Relaxed surfaces of MoSi3TiGe (P4mm)

Miller indices refer to the conventional cell with roughly a = 3.2 Å, c = 8.1 Å. A slab's termination, or an adsorbate's site, needn't be the most stable one. Unless it was free, the lattice is the bulk crystal's, which may come from another functional.

A (001) slab (4 Ge, 4 Mo, 12 Si and 4 Ti atoms), relaxed in r2SCAN with the first 8 atoms held:
24
Lattice="4.5413 0 0 0 4.5413 0 0 0 29.698" pbc="T T F"
Ti 2.271 0 12.669
Ti 0 2.271 12.669
Ge 0 0 14.134
Ge 2.271 2.271 14.134
Si 2.271 0 15.564
Si 0 2.271 15.564
Mo 0 0 16.851
Mo 2.271 2.271 16.851
Si 2.271 0 7.504
Si 0 2.271 7.504
Mo 0 0 8.679
Mo 2.271 2.271 8.679
Si 2.271 0 10.005
Si 0 2.271 10.005
Si 0 0 11.254
Si 2.271 2.271 11.254
Si 2.271 0 18.174
Si 0 2.271 18.174
Si 0 0 19.469
Si 2.271 2.271 19.469
Ti 2.271 0 20.83
Ti 0 2.271 20.83
Ge 0 0 22.05
Ge 2.271 2.271 22.05

A (001) slab (8 Ge, 8 Mo, 24 Si and 8 Ti atoms, net moment 0.5 μB), relaxed in r2SCAN with the first 20 atoms held:
48
Lattice="6.4224 0 0 0 6.4224 0 0 0 31.1282" pbc="T T F"
Si 0 0 12.673
Si 3.211 0 12.673
Si 0 3.211 12.673
Si 3.211 3.211 12.673
Ti 1.606 1.606 14.1
Ti 4.817 1.606 14.1
Ti 1.606 4.817 14.1
Ti 4.817 4.817 14.1
Ge 0 0 15.564
Ge 3.211 0 15.564
Ge 0 3.211 15.564
Ge 3.211 3.211 15.564
Si 1.606 1.606 16.994
Si 4.817 1.606 16.994
Si 1.606 4.817 16.994
Si 4.817 4.817 16.994
Mo 0 0 18.281
Mo 3.211 0 18.281
Mo 0 3.211 18.281
Mo 3.211 3.211 18.281
Ge 0 0 7.314
Ge 3.211 0 7.314
Si 1.606 1.536 8.823
Si 4.817 1.536 8.823
Si 1.606 4.886 8.823
Si 4.817 4.886 8.823
Mo 0 0 10.116
Mo 3.211 0 10.116
Mo 0 3.211 10.079
Mo 3.211 3.211 10.079
Si 1.606 1.621 11.398
Si 4.817 1.621 11.398
Si 1.606 4.801 11.398
Si 4.817 4.801 11.398
Si 1.606 1.599 19.607
Si 4.817 1.599 19.607
Si 1.606 4.824 19.607
Si 4.817 4.824 19.607
Si 0 0 20.885
Si 3.211 0 20.885
Si 0 3.211 20.877
Si 3.211 3.211 20.877
Ti 1.606 1.546 22.252
Ti 4.817 1.546 22.252
Ti 1.606 4.876 22.252
Ti 4.817 4.876 22.252
Ge 0 3.211 23.451
Ge 3.211 3.211 23.451

A (110) slab (6 Ge, 6 Mo, 18 Si and 6 Ti atoms), relaxed in r2SCAN:
36
Lattice="4.5413 0 0 0 8.2141 0 0 0 26.0533" pbc="T T F"
Ge 0 5.589 7.113
Ti 2.271 3.997 7.326
Si 2.271 7.012 7.342
Si 2.271 1.298 7.418
Mo 0 0.029 7.461
Si 0 2.538 7.471
Mo 2.271 0.009 9.648
Si 2.271 2.635 9.62
Ti 0 4.071 9.561
Ge 2.271 5.491 9.564
Si 0 6.904 9.578
Si 0 1.313 9.651
Mo 0 0.004 11.891
Si 2.271 1.336 11.912
Si 0 2.641 11.875
Ti 2.271 4.046 11.888
Ge 0 5.487 11.872
Si 2.271 6.91 11.895
Si 0 1.336 14.141
Mo 2.271 0.004 14.163
Si 2.271 2.641 14.179
Ti 0 4.046 14.165
Ge 2.271 5.488 14.182
Si 0 6.91 14.159
Mo 0 0.009 16.405
Si 2.271 1.313 16.402
Si 0 2.635 16.434
Ti 2.271 4.071 16.492
Ge 0 5.491 16.489
Si 2.271 6.904 16.476
Mo 2.271 0.029 18.592
Si 0 1.299 18.635
Si 2.271 2.538 18.583
Ti 0 3.997 18.727
Si 0 7.012 18.712
Ge 2.271 5.589 18.94

A (101) slab (8 Ge, 8 Mo, 24 Si and 8 Ti atoms), relaxed in r2SCAN with the first 16 atoms held:
48
Lattice="6.4224 0 0 3.2112 8.8195 0 0 0 25.7139" pbc="T T F"
Ti 1.606 2.01 11.328
Ti 4.817 2.01 11.328
Mo 3.211 6.489 11.355
Mo 6.422 6.489 11.355
Si 3.211 0.097 12.304
Si 6.422 0.097 12.304
Si 4.817 4.706 12.382
Si 8.028 4.706 12.382
Si 4.817 7.134 13.332
Si 8.028 7.134 13.332
Ge 3.211 2.79 13.357
Ge 6.422 2.79 13.357
Ti 1.606 0.841 14.319
Ti 4.817 0.841 14.319
Mo 3.211 5.32 14.346
Mo 6.422 5.32 14.346
Si 1.606 0.579 7.508
Si 4.817 0.579 7.508
Ge 3.211 5.132 7.468
Ge 6.422 5.132 7.468
Ti 1.606 3.125 8.298
Ti 4.817 3.125 8.298
Mo 3.211 7.638 8.43
Mo 6.422 7.638 8.43
Si 3.211 1.297 9.26
Si 6.422 1.297 9.26
Si 4.817 5.9 9.354
Si 8.028 5.9 9.354
Ge 3.211 3.978 10.346
Ge 6.422 3.978 10.346
Si 4.817 8.323 10.312
Si 8.028 8.323 10.312
Si 3.211 7.73 15.312
Si 6.422 7.73 15.312
Si 1.606 3.502 15.399
Si 4.817 3.502 15.399
Si 4.817 5.926 16.335
Si 8.028 5.926 16.335
Ge 3.211 1.576 16.433
Ge 6.422 1.576 16.433
Mo 3.211 4.171 17.261
Mo 6.422 4.171 17.261
Ti 4.817 8.544 17.358
Ti 8.028 8.544 17.358
Si 3.211 6.629 18.068
Si 6.422 6.629 18.068
Si 1.606 2.403 18.237
Si 4.817 2.403 18.237

A (102) slab (10 Ge, 10 Mo, 30 Si and 10 Ti atoms), relaxed in r2SCAN with the first 22 atoms held:
60
Lattice="6.4224 0 0 0 10.4268 0 0 0 26.8759" pbc="T T F"
Ge 0 2.36 11.188
Ge 3.211 2.36 11.188
Ti 1.606 0.217 11.55
Ti 4.817 0.217 11.55
Si 0 8.531 11.937
Si 3.211 8.531 11.937
Si 1.606 6.529 12.409
Si 4.817 6.529 12.409
Mo 0 4.5 12.861
Mo 3.211 4.5 12.861
Si 1.606 2.497 13.333
Si 4.817 2.497 13.333
Ge 0 0.382 13.717
Ge 3.211 0.382 13.717
Ti 1.606 8.666 14.08
Ti 4.817 8.666 14.08
Si 0 6.553 14.466
Si 3.211 6.553 14.466
Si 1.606 4.551 14.939
Si 4.817 4.551 14.939
Mo 0 2.522 15.391
Mo 3.211 2.522 15.391
Si 1.606 0.007 7.471
Si 4.817 0.007 7.471
Mo 0 8.51 7.902
Mo 3.211 8.51 7.902
Si 1.606 6.543 8.279
Si 4.817 6.543 8.279
Ge 0 4.381 8.649
Ge 3.211 4.381 8.649
Ti 1.606 2.22 8.98
Ti 4.817 2.22 8.98
Si 0 0.152 9.373
Si 3.211 0.152 9.373
Si 1.606 8.563 9.881
Si 4.817 8.563 9.881
Mo 0 6.482 10.322
Mo 3.211 6.482 10.322
Si 1.606 4.501 10.767
Si 4.817 4.501 10.767
Si 1.606 0.491 15.877
Si 4.817 0.491 15.877
Ge 0 8.794 16.241
Ge 3.211 8.794 16.241
Ti 1.606 6.662 16.677
Ti 4.817 6.662 16.677
Si 0 4.546 17.001
Si 3.211 4.546 17.001
Si 1.606 2.522 17.481
Si 4.817 2.522 17.481
Mo 0 0.555 17.871
Mo 3.211 0.555 17.871
Si 1.606 8.961 18.28
Si 4.817 8.961 18.28
Ge 0 6.886 18.923
Ge 3.211 6.886 18.923
Ti 1.606 4.726 19.095
Ti 4.817 4.726 19.095
Si 0 2.672 19.35
Si 3.211 2.672 19.35
